Relaxed structures from a DFT study of F on O's site in amorphous In-Zn oxide (In:Zn = 1:2)

They can include metastable forms and reference structures, such as a clean host or a free molecule. Learned potentials proposed many of the starting structures, and made any amorphous part.

A periodic cell (FIn24O83Zn48, charge +1), relaxed in r2SCAN:
156
Lattice="12.4766 0 0 0 12.4766 0 0 0 12.4766" pbc="T T T"
O 8.728 0.584 0.204
O 9.488 9.183 0.188
O 2.67 9.809 0.218
O 11.237 11.479 0.25
In 6.604 0.026 0.585
O 11.892 6.43 0.611
In 0.764 10.618 0.572
In 7.228 9.202 0.86
O 11.69 2.273 0.982
Zn 10.427 5.161 1.008
O 9.155 6.578 1.005
Zn 9.394 2.317 1.162
O 5.103 9.228 1.23
O 4.5 12.27 1.323
O 1.881 3.804 1.372
In 7.304 5.693 1.377
Zn 10.707 7.989 1.356
O 4.555 3.049 1.599
In 9.635 11.616 1.565
In 3.581 5.013 1.65
O 2.808 7.031 1.672
O 0.076 8.922 1.653
Zn 3.727 10.536 1.747
Zn 0.83 7.09 1.844
O 8.049 3.74 1.928
O 7.726 10.918 1.993
O 5.418 5.88 2.168
In 0.088 3.773 2.341
O 0.917 11.783 2.439
Zn 6.277 2.983 2.498
O 9.87 1.034 2.644
O 6.736 1.071 2.576
In 4.791 7.765 2.691
O 10.701 4.527 2.83
Zn 2.92 2.443 2.893
O 7.008 8.191 2.889
In 11.877 0.571 3.138
Zn 5.163 0.163 3.241
O 0.571 5.859 3.349
O 10.588 7.912 3.34
O 0.906 2.154 3.384
Zn 11.956 9.507 3.438
O 10.749 11.048 3.37
O 3.295 10.105 3.608
Zn 8.864 4.098 3.686
O 3.249 4.265 3.734
Zn 7.179 10.063 3.7
Zn 8.228 1.029 3.771
Zn 8.677 7.656 3.857
Zn 2.162 11.792 3.894
O 3.508 0.845 3.991
O 6.504 3.966 4.174
In 11.191 6.124 4.35
Zn 2.123 5.648 4.447
O 3.669 7.116 4.465
O 5.948 11.25 4.519
O 9.034 5.853 4.64
Zn 2.369 8.611 4.559
Zn 4.851 4.557 4.687
O 8.762 2.622 4.936
O 0.627 9.234 5.015
O 8.472 9.283 4.961
Zn 9.653 10.837 4.972
F 11.787 3.932 5.228
O 11.723 1.001 5.27
Zn 0.682 2.388 5.271
Zn 4.458 10.352 5.267
O 8.524 12.385 5.366
Zn 6.961 2.922 5.73
Zn 9.909 1.392 5.819
O 1.714 11.98 5.854
In 3.778 0.996 6.129
O 5.819 1.469 6.125
O 1.444 5.307 6.234
O 2.269 2.477 6.311
O 11.499 6.997 6.306
O 3.405 9.124 6.314
Zn 8.586 5.377 6.449
Zn 4.402 6.896 6.368
Zn 11.577 8.922 6.354
Zn 12.251 12.058 6.464
O 4.596 4.928 6.598
O 10.845 10.703 6.598
In 6.708 12.089 6.56
Zn 7.756 8.794 6.665
O 4.539 11.59 6.833
Zn 2.831 4.22 7.036
Zn 11.889 4.403 7.123
O 5.961 7.911 7.115
In 1.849 10.299 7.056
O 7.41 4.029 7.304
In 1.023 6.95 7.374
O 8.652 7.142 7.44
O 7.872 10.551 7.548
O 10.03 4.54 7.629
O 9.802 1.109 7.744
Zn 1.474 1.467 7.886
O 0.502 8.891 7.899
Zn 9.566 11.556 7.904
Zn 8.93 2.954 8.083
O 3.08 7.183 8.071
Zn 4.357 8.761 8.101
O 0.074 2.83 8.157
Zn 5.715 4.387 8.214
O 3.3 1.076 8.364
O 0.284 12.459 8.396
In 10.277 6.453 8.647
O 12.329 5.799 8.701
Zn 11.38 1.379 8.842
In 7.045 7.142 8.845
O 6.431 12.396 8.845
O 2.682 4.301 9.023
In 4.307 11.759 8.969
O 2.427 10.505 9.059
Zn 0.766 4.168 9.373
O 5.258 9.812 9.377
Zn 3.569 2.574 9.524
O 5.49 5.952 9.474
O 5.43 3.11 9.646
In 7.293 10.569 9.691
Zn 6.527 1.507 9.847
Zn 1.225 8.913 9.775
O 8.4 2.305 9.857
In 3.322 6.181 9.927
O 8.002 8.615 9.941
O 9.396 11.392 9.933
O 8.561 5.815 9.99
Zn 1.127 11.691 10.052
O 10.788 7.601 10.419
O 11.164 1.453 10.733
Zn 9.309 0.763 10.846
O 1.59 7.278 10.771
O 0.148 10.089 10.863
In 8.105 4.012 10.951
O 4.178 11.818 11.008
In 10.591 10.08 11.091
O 0.34 4.41 11.207
Zn 12.326 6.48 11.187
O 4.222 7.776 11.197
O 3.125 2.247 11.415
Zn 5.55 6.357 11.508
In 8.903 7.388 11.45
In 4.624 9.848 11.496
Zn 11.432 3.17 11.624
O 6.296 1.61 11.783
O 3.69 5.025 11.845
O 6.683 10.662 11.81
Zn 1.999 3.732 11.942
O 1.357 12.409 11.87
In 4.994 3.191 11.963
O 6.537 4.684 12.089
Zn 3.258 0.445 12.249
O 9.731 3.818 12.227
Zn 12.161 0.759 12.326
O 6.959 7.364 12.377
Zn 2.665 7.854 12.395

A periodic cell (FIn24O83Zn48, charge +1), relaxed in HSE06:
156
Lattice="12.4766 0 0 0 12.4766 0 0 0 12.4766" pbc="T T T"
O 9.503 9.167 0.139
O 8.721 0.597 0.234
O 2.659 9.811 0.231
O 11.23 11.509 0.31
In 6.601 0.02 0.596
O 11.897 6.405 0.634
In 0.766 10.629 0.597
In 7.226 9.195 0.84
O 11.685 2.323 0.969
Zn 10.409 5.16 1.033
O 9.149 6.581 0.971
Zn 9.419 2.338 1.168
O 5.105 9.211 1.224
In 7.317 5.689 1.333
Zn 10.715 7.978 1.333
O 4.514 12.258 1.331
O 1.89 3.804 1.38
O 4.571 3.054 1.573
In 3.602 5.004 1.623
O 0.077 8.927 1.641
In 9.625 11.662 1.616
O 2.813 7.009 1.654
Zn 3.738 10.523 1.747
Zn 0.833 7.086 1.841
O 8.066 3.759 1.926
O 7.741 10.898 1.973
O 5.441 5.874 2.119
In 0.097 3.781 2.341
Zn 6.291 2.983 2.479
O 0.898 11.794 2.462
O 6.744 1.065 2.581
O 9.896 1.053 2.668
In 4.824 7.74 2.662
O 10.718 4.524 2.849
Zn 2.923 2.462 2.9
O 7.014 8.191 2.866
In 11.876 0.56 3.191
Zn 5.164 0.162 3.25
O 0.57 5.854 3.338
O 10.584 7.905 3.317
O 0.889 2.159 3.385
Zn 11.943 9.503 3.425
O 10.735 11.054 3.39
O 3.294 10.159 3.616
Zn 8.863 4.104 3.698
O 3.285 4.283 3.699
Zn 7.177 10.053 3.686
Zn 8.23 1.045 3.786
Zn 8.681 7.655 3.856
Zn 2.157 11.812 3.916
O 3.512 0.862 4.011
O 6.505 3.948 4.163
In 11.199 6.136 4.338
Zn 2.17 5.694 4.372
O 3.716 7.164 4.424
Zn 2.391 8.65 4.541
O 5.959 11.243 4.527
O 9.043 5.855 4.646
Zn 4.869 4.576 4.685
O 8.77 2.622 4.949
O 0.627 9.222 4.99
O 8.457 9.276 4.962
Zn 9.64 10.829 4.997
O 11.732 1.001 5.297
Zn 0.698 2.393 5.272
F 11.843 3.957 5.279
Zn 4.453 10.366 5.27
O 8.52 12.387 5.378
Zn 6.955 2.916 5.722
Zn 9.908 1.379 5.834
O 1.698 11.95 5.886
In 3.796 1.004 6.143
O 5.826 1.452 6.127
O 1.583 5.397 6.165
O 2.284 2.469 6.319
O 11.506 6.996 6.268
Zn 11.598 8.92 6.344
O 3.412 9.118 6.314
Zn 4.38 6.911 6.37
Zn 8.568 5.378 6.453
Zn 12.244 12.041 6.487
O 4.617 4.946 6.585
O 10.833 10.694 6.615
In 6.701 12.079 6.559
Zn 7.76 8.793 6.676
O 4.533 11.598 6.835
Zn 2.844 4.234 7.015
O 5.963 7.912 7.131
In 1.868 10.274 7.071
Zn 11.806 4.33 7.173
O 7.385 4.019 7.295
In 1.013 6.931 7.337
O 8.654 7.133 7.45
O 7.86 10.561 7.552
O 9.972 4.519 7.665
O 9.797 1.115 7.762
Zn 1.479 1.434 7.879
O 0.513 8.866 7.881
Zn 9.55 11.561 7.914
Zn 8.872 2.929 8.088
O 3.068 7.197 8.086
Zn 4.362 8.746 8.121
O 0.087 2.802 8.174
Zn 5.707 4.402 8.221
O 3.308 1.07 8.37
O 0.279 12.45 8.418
O 12.325 5.736 8.598
In 10.262 6.41 8.65
In 7.046 7.147 8.846
Zn 11.386 1.365 8.861
O 6.414 12.387 8.851
O 2.706 4.311 9.007
In 4.299 11.752 8.969
O 2.414 10.493 9.063
Zn 0.8 4.174 9.349
O 5.252 9.821 9.385
Zn 3.57 2.578 9.524
O 5.484 5.973 9.469
O 5.427 3.113 9.65
In 7.275 10.568 9.692
Zn 1.155 8.894 9.777
Zn 6.507 1.502 9.853
O 8.37 2.319 9.88
In 3.319 6.194 9.921
O 8.004 8.625 9.92
O 8.511 5.822 9.978
O 9.362 11.425 9.952
Zn 1.128 11.668 10.07
O 10.799 7.44 10.404
O 11.151 1.449 10.752
O 1.58 7.266 10.767
Zn 9.284 0.802 10.869
In 8.111 4.037 10.943
O 0.096 10.088 10.875
O 4.14 11.79 10.998
O 0.357 4.391 11.181
Zn 12.333 6.434 11.217
O 4.219 7.785 11.19
In 10.565 10.224 11.162
O 3.13 2.247 11.414
In 8.92 7.4 11.416
Zn 5.551 6.358 11.497
In 4.617 9.846 11.494
Zn 11.424 3.184 11.61
O 6.253 1.571 11.785
O 3.699 5.024 11.83
O 6.67 10.659 11.812
In 4.999 3.184 11.95
O 1.343 12.399 11.894
Zn 2.011 3.735 11.951
O 6.54 4.67 12.076
Zn 3.263 0.441 12.241
O 9.727 3.841 12.208
O 6.974 7.37 12.348
Zn 12.164 0.784 12.351
Zn 2.668 7.859 12.387

A periodic cell (In24O84Zn48), relaxed in r2SCAN:
156
Lattice="12.4766 0 0 0 12.4766 0 0 0 12.4766" pbc="T T T"
O 8.702 0.572 0.185
O 9.475 9.228 0.216
O 2.713 9.823 0.213
O 11.238 11.441 0.21
O 11.921 6.538 0.499
In 0.774 10.574 0.525
In 6.577 0.027 0.591
In 7.267 9.207 0.841
O 11.688 2.183 0.934
Zn 10.55 5.202 0.864
O 9.205 6.557 0.948
Zn 9.335 2.285 1.143
Zn 10.739 8.025 1.342
O 5.158 9.247 1.259
O 4.49 12.222 1.347
O 1.519 4.432 1.355
In 7.359 5.682 1.379
In 9.63 11.563 1.508
O 0.102 8.909 1.633
O 4.427 3.054 1.671
O 2.87 7.106 1.721
In 3.49 5.044 1.75
Zn 0.863 6.997 1.807
Zn 3.714 10.477 1.801
O 8.035 3.722 2.005
O 7.712 10.939 2.007
O 5.422 5.848 2.062
In 0.014 3.504 2.387
O 0.918 11.602 2.482
O 9.888 1.003 2.618
O 6.694 1.107 2.578
Zn 6.209 3.03 2.592
O 10.823 4.679 2.711
In 4.887 7.749 2.689
O 7.108 8.14 2.841
In 11.884 0.41 3.131
Zn 3.083 2.332 3.06
O 1.064 1.926 3.246
Zn 5.215 0.057 3.258
O 10.625 7.928 3.336
O 10.73 10.99 3.343
Zn 12.062 9.512 3.429
Zn 9.062 4.102 3.631
O 3.242 9.899 3.618
Zn 8.226 1.039 3.725
Zn 7.216 10.009 3.687
O 3.088 4.219 3.78
O 0.875 6.713 3.787
Zn 8.745 7.634 3.85
Zn 2.175 11.646 3.934
O 3.561 0.693 4.041
O 6.256 4.026 4.229
In 11.308 6.196 4.369
Zn 2.229 8.229 4.362
O 4.022 6.987 4.471
O 5.929 11.129 4.521
Zn 4.707 4.973 4.629
Zn 1.626 5.114 4.601
O 9.137 5.828 4.624
O 12.296 4.079 4.787
O 8.739 2.655 4.888
O 8.484 9.246 4.979
Zn 9.654 10.814 4.964
Zn 0.753 2.321 5.145
O 0.664 9.334 5.093
O 11.726 0.994 5.221
Zn 4.433 10.196 5.245
O 8.512 12.374 5.31
Zn 6.882 2.986 5.687
Zn 9.882 1.377 5.763
O 1.731 11.983 5.87
O 5.846 1.436 6.112
In 3.802 0.943 6.158
O 2.311 2.45 6.269
O 3.415 8.961 6.298
Zn 8.61 5.34 6.408
Zn 4.397 6.956 6.437
O 11.468 7.022 6.436
Zn 11.607 8.953 6.379
O 1.355 5.213 6.542
In 6.702 12.052 6.536
Zn 12.274 12.067 6.469
O 10.839 10.735 6.593
Zn 11.916 4.207 6.73
O 4.574 4.966 6.669
Zn 7.732 8.78 6.676
O 4.541 11.519 6.818
In 1.859 10.19 6.924
Zn 2.883 4.167 7.122
O 5.966 7.945 7.197
O 7.432 4.025 7.305
O 8.62 7.097 7.416
O 10.153 4.505 7.495
In 0.99 6.941 7.53
O 7.876 10.553 7.537
O 9.795 1.116 7.693
Zn 1.474 1.485 7.846
O 0.499 8.907 7.937
Zn 9.568 11.561 7.902
Zn 8.959 2.959 8.048
O 0.043 2.837 8.062
Zn 5.703 4.359 8.223
O 3.058 7.196 8.181
Zn 4.32 8.77 8.17
O 0.274 0.021 8.39
O 3.289 1.088 8.394
In 10.319 6.48 8.532
Zn 11.369 1.403 8.804
O 6.424 12.4 8.849
In 7.045 7.096 8.858
O 12.304 5.99 9.025
O 2.441 10.509 8.963
In 4.294 11.756 8.961
O 2.622 4.277 9.104
Zn 0.647 4.206 9.271
O 5.244 9.836 9.41
O 5.514 5.905 9.529
Zn 3.49 2.557 9.628
O 5.367 3.09 9.66
In 7.283 10.568 9.681
O 8.382 2.306 9.83
Zn 1.328 8.942 9.778
Zn 6.487 1.513 9.863
O 7.941 8.604 9.943
O 9.398 11.366 9.918
O 8.655 5.798 9.962
In 3.334 6.149 9.988
Zn 1.14 11.687 9.997
O 10.718 7.812 10.372
O 11.124 1.43 10.692
Zn 9.282 0.732 10.817
O 1.647 7.325 10.819
O 0.193 10.098 10.839
In 8.122 4.016 10.93
In 10.616 9.989 11.015
O 4.172 11.847 11.008
O 0.301 4.338 11.145
Zn 12.337 6.532 11.06
O 4.269 7.783 11.224
In 8.911 7.398 11.427
O 3.059 2.294 11.544
In 4.639 9.872 11.524
Zn 11.414 3.13 11.605
Zn 5.554 6.349 11.573
O 6.247 1.624 11.81
O 6.694 10.681 11.811
O 1.364 12.386 11.844
O 3.689 5.029 11.911
In 4.962 3.217 12.02
Zn 1.93 3.826 12.028
O 6.566 4.655 12.1
Zn 12.139 0.694 12.243
Zn 3.242 0.44 12.271
O 9.715 3.778 12.252
O 6.991 7.353 12.381
Zn 2.709 7.858 12.43
